Relaxed structures: Pbam Ru5Si3(110) on Pnma PtSi(101)

2 cells of Ru5Si3(110) on 3 of PtSi(101), with [001] along [10-1]; the film is strained by +1.7% and −2.4% in the plane and +0.6% along its normal. The learned potential PET-MAD placed the film on the substrate, for up to three pairs of terminations. DFT then relaxed up to 6 Å on each side of the interface, with the rest of the substrate held and the rest of the film rigid, and the same atoms of each slab alone.

The interface (36 Pt, 60 Ru and 72 Si atoms), relaxed in r2SCAN+rVV10:
168
Lattice="0 8.1648 0 -10.8184 0 0 0 0 38.4" pbc="T T F"
Si -9.918 5.942 6.813
Si -6.311 5.942 6.813
Si -2.705 5.942 6.813
Pt -9.918 0.203 6.945
Pt -6.312 0.203 6.945
Pt -2.706 0.203 6.945
Pt -8.12 4.354 6.909
Pt -4.514 4.354 6.909
Pt -0.908 4.354 6.909
Si -9.919 2.577 7.474
Si -6.313 2.577 7.474
Si -2.707 2.577 7.474
Si -8.114 0.484 8.379
Si -4.508 0.484 8.379
Si -0.901 0.484 8.379
Si -8.106 5.231 9.053
Si -4.5 5.231 9.053
Si -0.893 5.231 9.053
Pt -8.121 2.79 9.308
Pt -4.515 2.79 9.308
Pt -0.909 2.79 9.308
Pt -9.908 6.804 9.336
Pt -6.302 6.804 9.336
Pt -2.696 6.804 9.336
Pt -8.108 0.395 10.831
Pt -4.502 0.395 10.831
Pt -0.896 0.395 10.831
Pt -9.922 4.449 10.891
Pt -6.316 4.449 10.891
Pt -2.71 4.449 10.891
Si -9.914 2.035 11.008
Si -6.308 2.035 11.008
Si -2.702 2.035 11.008
Si -9.917 6.823 11.711
Si -6.311 6.823 11.711
Si -2.705 6.823 11.711
Si -8.114 4.743 12.482
Si -4.508 4.743 12.482
Si -0.901 4.743 12.482
Si -8.141 1.395 13.172
Si -4.51 1.404 13.167
Si -0.913 1.375 13.174
Pt -6.352 3.06 13.335
Pt -0.889 7.139 13.331
Pt -8.096 7.153 13.293
Pt -4.481 7.15 13.311
Pt -9.958 3.018 13.354
Pt -2.719 3.019 13.364
Pt -6.27 0.747 14.8
Pt -9.889 0.634 14.944
Pt -2.669 0.702 14.935
Pt -4.53 4.741 14.856
Pt -0.939 4.728 14.91
Pt -8.195 4.755 14.864
Si -6.344 6.394 14.921
Si -2.7 6.393 15.059
Si -9.987 6.405 15.166
Si -9.858 2.979 15.771
Si -6.342 2.989 15.808
Si -2.59 3.014 15.829
Si -4.577 0.976 16.787
Si -0.896 0.97 16.778
Si -8.281 0.926 16.878
Pt -6.426 7.416 17.034
Si -8.232 5.826 17.108
Si -4.64 5.779 17.076
Si -0.959 5.764 17.237
Pt -4.459 3.34 17.299
Pt -2.803 7.407 17.254
Pt -8.126 3.344 17.377
Pt -0.741 3.307 17.412
Pt -10.06 7.421 17.487
Ru -6.432 1.486 18.503
Ru -6.443 5.237 18.625
Ru -3.779 1.219 19.184
Ru -9.012 1.328 19.191
Ru -9.087 5.338 19.244
Ru -3.71 5.434 19.239
Si -2.389 3.26 19.342
Ru -0.975 1.268 19.358
Si -5.234 7.413 19.41
Si -5.273 3.322 19.586
Ru -0.97 5.178 19.558
Si -2.23 7.364 19.567
Ru -7.411 7.408 20.142
Si -9.951 7.45 20.13
Si -10.067 3.281 20.159
Ru -7.529 3.335 20.228
Ru -5.658 1.284 21.105
Ru -5.642 5.354 21.14
Ru -3.788 3.308 21.33
Ru -3.813 7.399 21.33
Si -2.448 1.236 21.401
Si -7.949 1.254 21.499
Si -7.947 5.396 21.486
Si -2.463 5.367 21.483
Ru -1.034 7.383 21.6
Ru -10.248 1.297 21.688
Ru -1.149 3.274 21.677
Ru -10.248 5.286 21.722
Si -6.019 3.307 22.516
Si -6.065 7.396 22.475
Ru -8.502 3.313 22.74
Ru -8.555 7.392 22.694
Ru -4.081 1.286 23.204
Ru -4.085 5.329 23.228
Ru -6.752 1.247 23.725
Ru -1.351 1.222 23.703
Ru -6.758 5.363 23.731
Ru -1.357 5.368 23.718
Si -2.825 7.389 23.739
Si -10.744 3.308 23.786
Si -2.794 3.297 23.75
Si -10.735 7.385 23.851
Ru -9.45 1.273 24.265
Ru -9.45 5.356 24.265
Ru -5.048 3.305 24.77
Ru -5.048 7.388 24.77
Si -7.588 3.289 24.948
Si -7.588 7.371 24.948
Ru -3.282 1.289 25.723
Ru -3.282 5.371 25.723
Ru -1.501 3.313 25.775
Ru -1.501 7.395 25.775
Si -5.569 1.26 26.045
Si -0.162 1.261 26.044
Si -5.569 5.343 26.045
Si -0.162 5.343 26.044
Ru -9.643 3.291 26.31
Ru -9.643 7.373 26.31
Ru -7.857 1.234 26.364
Ru -7.857 5.316 26.364
Si -3.66 3.32 27.013
Si -3.66 7.403 27.013
Ru -6.144 3.294 27.299
Ru -6.144 7.377 27.299
Ru -1.694 1.263 27.802
Ru -1.694 5.345 27.802
Ru -4.414 1.262 28.349
Si -0.386 3.299 28.274
Ru -4.414 5.344 28.349
Si -0.386 7.381 28.274
Ru -9.801 1.255 28.365
Si -8.354 3.297 28.414
Ru -9.801 5.337 28.365
Si -8.354 7.379 28.414
Ru -7.09 1.257 28.891
Ru -7.09 5.339 28.891
Ru -2.648 3.303 29.23
Ru -2.648 7.385 29.23
Si -5.191 3.303 29.514
Si -5.191 7.386 29.514
Ru -0.875 1.26 30.344
Ru -0.875 5.343 30.344
Ru -9.971 3.3 30.363
Ru -9.971 7.382 30.363
Si -3.215 1.263 30.497
Si -3.215 5.346 30.497
Si -8.677 1.259 30.71
Si -8.677 5.341 30.71
Ru -7.246 3.3 30.764
Ru -7.246 7.383 30.764
Ru -5.543 1.263 30.939
Ru -5.543 5.345 30.939
Si -1.53 3.302 31.428
Si -1.53 7.384 31.428
Ru -3.95 3.302 31.645
Ru -3.95 7.384 31.645

The strained slab of Pbam Ru5Si3(110) alone (60 Ru and 36 Si atoms), relaxed in r2SCAN+rVV10:
96
Lattice="0 8.1648 0 -10.8184 0 0 0 0 26.88" pbc="T T F"
Ru -6.502 1.253 7.01
Ru -6.502 5.335 7.01
Si -5.13 3.294 7.323
Si -5.13 7.377 7.323
Ru -3.672 1.253 7.504
Ru -3.672 5.336 7.504
Ru -9.005 1.254 7.636
Si -2.235 3.295 7.558
Ru -9.005 5.336 7.636
Si -2.235 7.377 7.558
Ru -0.892 1.255 7.871
Ru -0.892 5.337 7.871
Ru -7.409 3.295 8.313
Ru -7.409 7.377 8.313
Si -9.949 3.294 8.625
Si -9.949 7.376 8.625
Ru -5.637 1.255 9.342
Ru -5.637 5.337 9.342
Ru -3.907 3.295 9.465
Ru -3.907 7.377 9.465
Si -2.511 1.254 9.675
Si -2.511 5.336 9.675
Si -7.939 1.255 9.792
Si -7.939 5.337 9.792
Ru -1.215 3.295 9.909
Ru -1.215 7.377 9.909
Ru -10.257 1.252 10.045
Ru -10.257 5.334 10.045
Si -5.96 3.294 10.781
Si -5.96 7.376 10.781
Ru -8.464 3.296 10.934
Ru -8.464 7.379 10.934
Ru -4.07 1.252 11.466
Ru -4.07 5.335 11.466
Ru -6.729 1.253 11.985
Ru -1.339 1.254 11.982
Si -10.703 3.299 12.014
Si -2.773 3.294 11.98
Ru -6.729 5.335 11.985
Ru -1.339 5.337 11.982
Si -10.703 7.381 12.014
Si -2.773 7.377 11.98
Ru -9.417 1.262 12.532
Ru -9.417 5.345 12.532
Ru -5.014 3.294 13.037
Ru -5.014 7.377 13.037
Si -7.554 3.278 13.215
Si -7.554 7.36 13.215
Ru -3.249 1.278 13.99
Ru -1.467 3.302 14.042
Ru -3.249 5.36 13.99
Ru -1.467 7.384 14.042
Si -5.535 1.249 14.312
Si -0.128 1.25 14.311
Si -5.535 5.332 14.312
Si -0.128 5.332 14.311
Ru -7.823 1.223 14.631
Ru -9.61 3.28 14.577
Ru -7.823 5.305 14.631
Ru -9.61 7.362 14.577
Si -3.626 3.309 15.28
Si -3.626 7.392 15.28
Ru -6.11 3.283 15.566
Ru -6.11 7.366 15.566
Ru -1.66 1.252 16.069
Ru -1.66 5.334 16.069
Si -0.352 3.288 16.541
Si -0.352 7.37 16.541
Ru -9.768 1.244 16.633
Ru -4.38 1.25 16.616
Ru -9.768 5.326 16.633
Ru -4.38 5.333 16.616
Si -8.32 3.286 16.681
Si -8.32 7.368 16.681
Ru -7.057 1.246 17.158
Ru -7.057 5.328 17.158
Ru -2.614 3.292 17.497
Ru -2.614 7.374 17.497
Si -5.157 3.292 17.781
Si -5.157 7.375 17.781
Ru -0.842 1.249 18.611
Ru -9.938 3.289 18.63
Ru -0.842 5.332 18.611
Ru -9.938 7.371 18.63
Si -3.181 1.252 18.764
Si -3.181 5.335 18.764
Si -8.644 1.248 18.977
Ru -7.213 3.289 19.031
Si -8.644 5.33 18.977
Ru -7.213 7.372 19.031
Ru -5.51 1.252 19.206
Ru -5.51 5.334 19.206
Si -1.497 3.291 19.695
Si -1.497 7.373 19.695
Ru -3.917 3.291 19.912
Ru -3.917 7.373 19.912

The interface (36 Pt, 60 Ru and 72 Si atoms), relaxed in r2SCAN+rVV10:
168
Lattice="0 8.1648 0 -10.8184 0 0 0 0 38.4" pbc="T T F"
Si -9.918 5.942 6.606
Si -6.311 5.942 6.606
Si -2.705 5.942 6.606
Pt -9.918 0.203 6.738
Pt -6.312 0.203 6.738
Pt -2.706 0.203 6.738
Pt -8.12 4.354 6.702
Pt -4.514 4.354 6.702
Pt -0.908 4.354 6.702
Si -9.919 2.577 7.267
Si -6.313 2.577 7.267
Si -2.707 2.577 7.267
Si -8.114 0.484 8.172
Si -4.508 0.484 8.172
Si -0.901 0.484 8.172
Si -8.106 5.231 8.846
Si -4.5 5.231 8.846
Si -0.893 5.231 8.846
Pt -8.121 2.79 9.101
Pt -4.515 2.79 9.101
Pt -0.909 2.79 9.101
Pt -9.908 6.804 9.129
Pt -6.302 6.804 9.129
Pt -2.696 6.804 9.129
Pt -8.108 0.395 10.624
Pt -4.502 0.395 10.624
Pt -0.896 0.395 10.624
Pt -9.922 4.449 10.684
Pt -6.316 4.449 10.684
Pt -2.71 4.449 10.684
Si -9.914 2.035 10.801
Si -6.308 2.035 10.801
Si -2.702 2.035 10.801
Si -9.917 6.823 11.504
Si -6.311 6.823 11.504
Si -2.705 6.823 11.504
Si -8.114 4.743 12.275
Si -4.508 4.743 12.275
Si -0.901 4.743 12.275
Si -4.533 1.395 12.945
Si -0.865 1.389 12.933
Si -8.108 1.364 12.995
Pt -9.901 3.034 13.131
Pt -6.33 3.026 13.135
Pt -2.682 3.075 13.073
Pt -8.12 7.127 13.112
Pt -4.485 7.122 13.056
Pt -0.917 7.11 13.063
Pt -2.701 0.766 14.515
Pt -6.271 0.626 14.633
Pt -9.944 0.67 14.639
Pt -4.516 4.814 14.631
Pt -8.115 4.781 14.68
Pt -0.86 4.818 14.694
Si -2.708 6.403 14.775
Si -9.86 6.427 15.04
Si -6.338 6.392 14.996
Si -2.669 3.056 15.508
Si -6.436 2.932 15.578
Si -9.838 2.977 15.605
Si -0.861 0.998 16.276
Si -4.557 0.971 16.363
Pt -2.691 7.551 16.785
Pt -4.526 3.351 16.953
Pt -0.909 3.283 17.109
Si -4.372 5.771 17.146
Pt -8.102 3.347 17.176
Pt -9.94 7.418 17.191
Pt -6.257 7.372 17.159
Si -1.015 5.787 17.361
Si -8.148 5.736 17.549
Si -7.981 0.842 17.933
Ru -1.136 0.832 18.627
Ru -2.932 2.589 19.023
Ru -2.959 6.655 19.093
Si -10.288 2.795 19.166
Si -5.288 2.771 19.22
Si -10.249 6.47 19.369
Ru -1.023 4.658 19.509
Si -5.265 6.574 19.5
Ru -7.589 7.067 19.545
Ru -7.559 2.332 19.671
Ru -8.804 4.624 19.736
Ru -9.69 0.596 19.829
Ru -5.279 0.612 20.356
Si -2.836 0.579 20.416
Si -3.251 4.628 20.411
Ru -5.762 4.612 20.626
Ru -1.103 2.383 21.001
Ru -1.129 6.97 20.986
Si -7.752 0.571 21.494
Si -10.57 4.641 21.626
Ru -3.812 2.653 21.664
Ru -3.821 6.64 21.679
Ru -9.205 6.661 21.73
Ru -9.219 2.612 21.755
Si -7.768 4.628 21.91
Si -10.736 0.569 22.023
Ru -6.495 6.815 22.11
Ru -6.478 2.457 22.155
Ru -1.955 4.66 22.446
Ru -2.234 0.573 22.749
Si -4.776 0.542 22.751
Si -4.657 4.631 22.847
Ru -0.357 2.559 23.612
Ru -0.35 6.732 23.613
Ru -9.408 4.642 23.743
Ru -9.312 0.549 23.817
Si -2.646 2.704 23.896
Si -2.639 6.596 23.914
Si -8.019 2.612 23.962
Si -8.008 6.655 23.96
Ru -6.709 0.551 24.211
Ru -6.709 4.633 24.211
Ru -4.923 2.577 24.265
Ru -4.923 6.659 24.265
Si -0.615 0.576 25.044
Si -0.615 4.658 25.044
Ru -3.155 0.556 25.22
Ru -3.155 4.639 25.22
Ru -9.574 2.588 25.727
Ru -9.574 6.671 25.727
Si -8.293 0.556 26.268
Si -5.386 0.566 26.255
Ru -6.839 2.603 26.266
Ru -1.432 2.607 26.265
Si -8.293 4.638 26.268
Si -5.386 4.648 26.255
Ru -6.839 6.685 26.266
Ru -1.432 6.689 26.265
Ru -4.107 2.616 26.804
Ru -4.107 6.698 26.804
Ru -10.529 0.56 27.279
Ru -10.529 4.643 27.279
Si -2.249 0.565 27.452
Si -2.249 4.647 27.452
Ru -8.746 2.605 28.245
Ru -8.746 6.687 28.245
Ru -6.924 0.561 28.296
Ru -6.924 4.644 28.296
Si -0.25 2.603 28.507
Si -0.25 6.686 28.507
Si -5.657 2.604 28.587
Si -5.657 6.686 28.587
Ru -4.26 0.564 28.837
Ru -4.26 4.646 28.837
Ru -2.536 2.605 28.895
Ru -2.536 6.688 28.895
Si -9.178 0.564 29.476
Si -9.178 4.646 29.476
Ru -0.922 0.562 29.745
Ru -0.922 4.644 29.745
Ru -7.272 2.607 30.396
Ru -7.272 6.689 30.396
Ru -9.961 2.607 30.728
Ru -9.961 6.689 30.728
Si -5.944 0.566 30.766
Ru -4.472 2.607 30.774
Si -5.944 4.649 30.766
Ru -4.472 6.689 30.774
Si -3.043 0.567 30.979
Si -3.043 4.649 30.979
Ru -1.706 2.602 31.454
Ru -1.706 6.685 31.454
Ru -8.35 0.562 31.612
Ru -8.35 4.644 31.612
Si -10.793 0.565 31.88
Si -10.793 4.648 31.88

The strained slab of Pbam Ru5Si3(110) alone (60 Ru and 36 Si atoms), relaxed in r2SCAN+rVV10:
96
Lattice="0 8.1648 0 -10.8184 0 0 0 0 25.92" pbc="T T F"
Ru -2.763 2.555 6.513
Ru -2.763 6.638 6.513
Ru -0.767 0.516 6.716
Si -10.259 2.556 6.745
Ru -0.767 4.598 6.716
Si -10.259 6.639 6.745
Si -5.081 2.557 6.922
Si -5.081 6.639 6.922
Ru -8.826 0.514 7.128
Ru -8.826 4.597 7.128
Ru -7.462 2.555 7.179
Ru -7.462 6.638 7.179
Si -2.856 0.514 7.912
Si -2.856 4.597 7.912
Ru -5.38 0.516 7.961
Ru -5.38 4.598 7.961
Ru -1.133 2.556 8.566
Ru -1.133 6.639 8.566
Si -10.647 0.515 8.999
Si -10.647 4.598 8.999
Ru -3.745 2.558 9.139
Ru -3.745 6.641 9.139
Si -7.646 0.515 9.179
Ru -9.225 2.556 9.15
Si -7.646 4.597 9.179
Ru -9.225 6.639 9.15
Ru -6.46 2.556 9.595
Ru -6.46 6.639 9.595
Ru -2.009 0.518 10.16
Ru -2.009 4.6 10.16
Si -4.618 0.508 10.29
Si -4.618 4.59 10.29
Ru -9.371 0.517 11.091
Ru -0.31 2.566 11.103
Ru -9.371 4.599 11.091
Ru -0.31 6.648 11.103
Si -7.999 2.554 11.422
Si -2.609 2.559 11.414
Si -7.999 6.637 11.422
Si -2.609 6.642 11.414
Ru -6.688 0.511 11.66
Ru -4.902 2.537 11.714
Ru -6.688 4.593 11.66
Ru -4.902 6.619 11.714
Si -0.595 0.535 12.494
Si -0.595 4.618 12.494
Ru -3.135 0.516 12.669
Ru -3.135 4.599 12.669
Ru -9.553 2.548 13.176
Ru -9.553 6.631 13.176
Si -8.272 0.516 13.717
Si -5.366 0.526 13.704
Ru -6.818 2.563 13.715
Ru -1.411 2.567 13.714
Si -8.272 4.598 13.717
Si -5.366 4.608 13.704
Ru -6.818 6.645 13.715
Ru -1.411 6.649 13.714
Ru -4.087 2.576 14.254
Ru -4.087 6.658 14.254
Ru -10.508 0.52 14.728
Ru -10.508 4.603 14.728
Si -2.228 0.525 14.901
Si -2.228 4.607 14.901
Ru -6.903 0.521 15.745
Ru -8.725 2.565 15.694
Ru -6.903 4.604 15.745
Ru -8.725 6.647 15.694
Si -5.636 2.564 16.036
Si -0.229 2.563 15.957
Si -5.636 6.646 16.036
Si -0.229 6.646 15.957
Ru -4.24 0.524 16.286
Ru -2.515 2.565 16.344
Ru -4.24 4.606 16.286
Ru -2.515 6.648 16.344
Si -9.157 0.523 16.925
Si -9.157 4.606 16.925
Ru -0.902 0.522 17.194
Ru -0.902 4.604 17.194
Ru -7.251 2.567 17.846
Ru -7.251 6.649 17.846
Si -5.923 0.526 18.215
Ru -9.94 2.567 18.177
Ru -4.451 2.567 18.223
Si -5.923 4.609 18.215
Ru -9.94 6.649 18.177
Ru -4.451 6.649 18.223
Si -3.022 0.526 18.428
Si -3.022 4.609 18.428
Ru -1.686 2.562 18.903
Ru -1.686 6.645 18.903
Ru -8.329 0.522 19.061
Ru -8.329 4.604 19.061
Si -10.773 0.525 19.329
Si -10.773 4.608 19.329

The interface (36 Pt, 60 Ru and 72 Si atoms), relaxed in r2SCAN+rVV10:
168
Lattice="0 8.1648 0 -10.8184 0 0 0 0 38.4" pbc="T T F"
Si -9.918 5.942 6.763
Si -6.311 5.942 6.763
Si -2.705 5.942 6.763
Pt -9.918 0.203 6.894
Pt -6.312 0.203 6.894
Pt -2.706 0.203 6.894
Pt -8.12 4.354 6.858
Pt -4.514 4.354 6.858
Pt -0.908 4.354 6.858
Si -9.919 2.577 7.424
Si -6.313 2.577 7.424
Si -2.707 2.577 7.424
Si -8.114 0.484 8.329
Si -4.508 0.484 8.329
Si -0.901 0.484 8.329
Si -8.106 5.231 9.003
Si -4.5 5.231 9.003
Si -0.893 5.231 9.003
Pt -8.121 2.79 9.257
Pt -4.515 2.79 9.257
Pt -0.909 2.79 9.257
Pt -9.908 6.804 9.286
Pt -6.302 6.804 9.286
Pt -2.696 6.804 9.286
Pt -8.108 0.395 10.78
Pt -4.502 0.395 10.78
Pt -0.896 0.395 10.78
Pt -9.922 4.449 10.841
Pt -6.316 4.449 10.841
Pt -2.71 4.449 10.841
Si -9.914 2.035 10.958
Si -6.308 2.035 10.958
Si -2.702 2.035 10.958
Si -9.917 6.823 11.66
Si -6.311 6.823 11.66
Si -2.705 6.823 11.66
Si -8.114 4.743 12.431
Si -4.508 4.743 12.431
Si -0.901 4.743 12.431
Si -8.113 1.358 13.115
Si -0.857 1.385 13.092
Si -4.534 1.4 13.182
Pt -2.69 3.081 13.239
Pt -0.881 7.118 13.239
Pt -4.529 7.175 13.248
Pt -9.884 3.014 13.303
Pt -6.306 3.033 13.306
Pt -8.144 7.095 13.271
Pt -2.619 0.741 14.667
Pt -6.465 0.717 14.846
Pt -0.889 4.786 14.815
Pt -4.487 4.877 14.796
Pt -9.894 0.621 14.904
Pt -8.051 4.717 14.874
Si -2.699 6.48 14.993
Si -6.353 6.471 15.141
Si -9.841 6.358 15.154
Si -2.679 2.933 15.648
Si -9.808 3.028 15.718
Si -6.402 2.95 15.803
Si -0.875 0.966 16.579
Si -8.222 0.973 16.788
Si -0.984 5.805 17.048
Pt -4.48 3.356 17.051
Si -4.669 5.744 17.117
Pt -2.778 7.63 17.065
Pt -0.881 3.297 17.179
Pt -6.566 7.472 17.336
Pt -9.974 7.324 17.407
Pt -8.169 3.304 17.495
Si -8.222 5.728 17.623
Si -4.562 0.98 18.059
Ru -0.633 1.006 18.985
Si -2.321 2.934 19.055
Si -2.146 6.845 19.118
Ru -4.555 6.935 19.088
Ru -0.391 5.142 19.229
Ru -8.478 0.899 19.267
Si -9.922 2.891 19.527
Ru -4.809 2.921 19.514
Si -7.026 6.905 19.729
Ru -8.445 4.899 19.88
Si -9.96 7.17 19.897
Si -7.118 2.872 19.97
Ru -3.067 0.857 20.104
Ru -2.933 4.902 20.228
Ru -5.841 0.728 20.429
Ru -5.662 5.075 20.479
Ru -0.994 2.971 21.062
Ru -1.208 7.049 21.127
Si -3.797 6.97 21.393
Si -3.6 2.89 21.505
Ru -8.742 2.832 21.791
Ru -8.459 7.071 21.757
Ru -10.358 0.804 21.866
Ru -10.286 5.073 21.874
Si -7.319 4.868 22.167
Si -7.188 0.924 22.349
Si -1.809 0.92 22.356
Ru -5.946 2.914 22.411
Si -1.781 4.958 22.359
Ru -4.158 0.828 22.611
Ru -5.958 6.961 22.593
Ru -4.152 4.98 22.664
Si -10.623 2.937 23.373
Si -10.53 6.999 23.358
Ru -2.337 2.92 23.549
Ru -2.352 7.009 23.57
Ru -8.817 0.857 23.982
Ru -8.78 4.949 23.974
Ru -6.046 0.869 24.582
Ru -0.64 0.873 24.58
Si -7.501 2.905 24.583
Si -4.594 2.915 24.57
Ru -6.046 4.952 24.582
Ru -0.64 4.956 24.58
Si -7.501 6.987 24.583
Si -4.594 6.997 24.57
Ru -3.315 0.883 25.12
Ru -3.315 4.965 25.12
Ru -9.731 2.915 25.625
Ru -9.731 6.997 25.625
Si -1.453 2.898 25.803
Si -1.453 6.981 25.803
Ru -7.966 0.898 26.578
Ru -6.184 2.922 26.631
Ru -7.966 4.981 26.578
Ru -6.184 7.005 26.631
Si -10.258 0.874 26.855
Si -4.869 0.879 26.884
Si -10.258 4.956 26.855
Si -4.869 4.962 26.884
Ru -3.498 2.917 27.147
Ru -3.498 6.999 27.147
Ru -1.73 0.87 27.191
Ru -1.73 4.952 27.191
Si -8.285 2.927 27.985
Si -8.285 7.009 27.985
Ru -0.045 2.915 28.121
Ru -0.045 6.997 28.121
Ru -6.425 0.879 28.695
Ru -6.425 4.961 28.695
Ru -9.133 0.877 29.11
Ru -3.665 0.876 29.116
Si -5.231 2.92 29.057
Ru -9.133 4.96 29.11
Ru -3.665 4.958 29.116
Si -5.231 7.002 29.057
Si -2.232 2.916 29.255
Si -2.232 6.998 29.255
Ru -0.947 0.876 29.722
Ru -0.947 4.958 29.722
Ru -7.525 2.919 30.317
Ru -7.525 7.002 30.317
Si -10.043 2.921 30.376
Si -10.043 7.003 30.376
Ru -5.377 0.874 31.116
Ru -4.027 2.915 31.098
Ru -5.377 4.956 31.116
Ru -4.027 6.998 31.098
Si -7.751 0.878 31.343
Si -7.751 4.96 31.343
Si -2.591 0.876 31.524
Si -2.591 4.958 31.524
Ru -1.311 2.918 31.577
Ru -1.311 7 31.577
Ru -10.034 0.88 31.705
Ru -10.034 4.963 31.705

The strained slab of Pbam Ru5Si3(110) alone (60 Ru and 36 Si atoms), relaxed in r2SCAN+rVV10:
96
Lattice="0 8.1648 0 -10.8184 0 0 0 0 25.92" pbc="T T F"
Si -2.098 2.857 6.567
Si -2.09 6.94 6.565
Ru -4.485 2.857 6.778
Ru -4.48 6.939 6.773
Ru -0.376 0.822 7.048
Ru -0.376 4.894 7.048
Si -9.743 2.856 7.462
Si -9.746 6.939 7.46
Si -6.879 2.857 7.578
Si -6.867 6.939 7.574
Ru -8.397 0.811 7.692
Ru -2.916 0.813 7.747
Ru -8.397 4.9 7.692
Ru -2.916 4.902 7.747
Ru -5.688 0.818 8.082
Ru -5.687 4.896 8.082
Ru -1.073 2.859 8.699
Ru -1.064 6.941 8.695
Si -3.743 2.858 8.953
Si -3.752 6.94 8.953
Ru -10.313 0.821 9.552
Ru -8.602 2.857 9.632
Ru -10.313 4.896 9.551
Ru -8.611 6.939 9.633
Si -7.221 0.816 9.917
Si -7.221 4.898 9.917
Si -1.808 0.818 9.966
Si -1.808 4.902 9.967
Ru -4.139 0.816 10.214
Ru -5.94 2.857 10.151
Ru -4.139 4.9 10.214
Ru -5.946 6.939 10.151
Si -10.62 2.857 11.013
Si -10.621 6.94 11.012
Ru -2.347 2.861 11.163
Ru -2.345 6.943 11.161
Ru -8.793 0.811 11.674
Ru -8.793 4.893 11.674
Ru -6.039 0.813 12.21
Ru -0.632 0.817 12.209
Si -7.493 2.848 12.212
Si -4.587 2.858 12.199
Ru -6.039 4.895 12.21
Ru -0.632 4.899 12.209
Si -7.493 6.931 12.212
Si -4.587 6.941 12.199
Ru -3.308 0.826 12.748
Ru -3.308 4.908 12.748
Ru -9.724 2.858 13.253
Ru -9.724 6.941 13.253
Si -1.445 2.842 13.431
Si -1.445 6.924 13.431
Ru -7.958 0.842 14.207
Ru -7.958 4.924 14.207
Ru -6.177 2.866 14.259
Ru -6.177 6.948 14.259
Si -10.25 0.817 14.483
Si -4.861 0.823 14.512
Si -10.25 4.899 14.483
Si -4.861 4.905 14.512
Ru -1.723 0.813 14.819
Ru -3.491 2.86 14.775
Ru -1.723 4.896 14.819
Ru -3.491 6.942 14.775
Si -8.278 2.87 15.613
Si -8.278 6.953 15.613
Ru -0.037 2.858 15.75
Ru -0.037 6.941 15.75
Ru -6.417 0.822 16.324
Ru -6.417 4.905 16.324
Ru -9.125 0.821 16.738
Ru -3.657 0.819 16.744
Si -5.223 2.863 16.685
Ru -9.125 4.903 16.738
Ru -3.657 4.901 16.744
Si -5.223 6.945 16.685
Si -2.225 2.859 16.883
Si -2.225 6.942 16.883
Ru -0.94 0.819 17.35
Ru -0.94 4.901 17.35
Ru -7.517 2.863 17.945
Ru -7.517 6.945 17.945
Si -10.035 2.865 18.004
Si -10.035 6.947 18.004
Ru -5.37 0.817 18.744
Ru -4.02 2.859 18.727
Ru -5.37 4.899 18.744
Ru -4.02 6.941 18.727
Si -7.744 0.821 18.971
Si -7.744 4.903 18.971
Si -2.583 0.819 19.152
Ru -1.303 2.861 19.205
Si -2.583 4.902 19.152
Ru -1.303 6.943 19.205
Ru -10.027 0.824 19.333
Ru -10.027 4.906 19.333
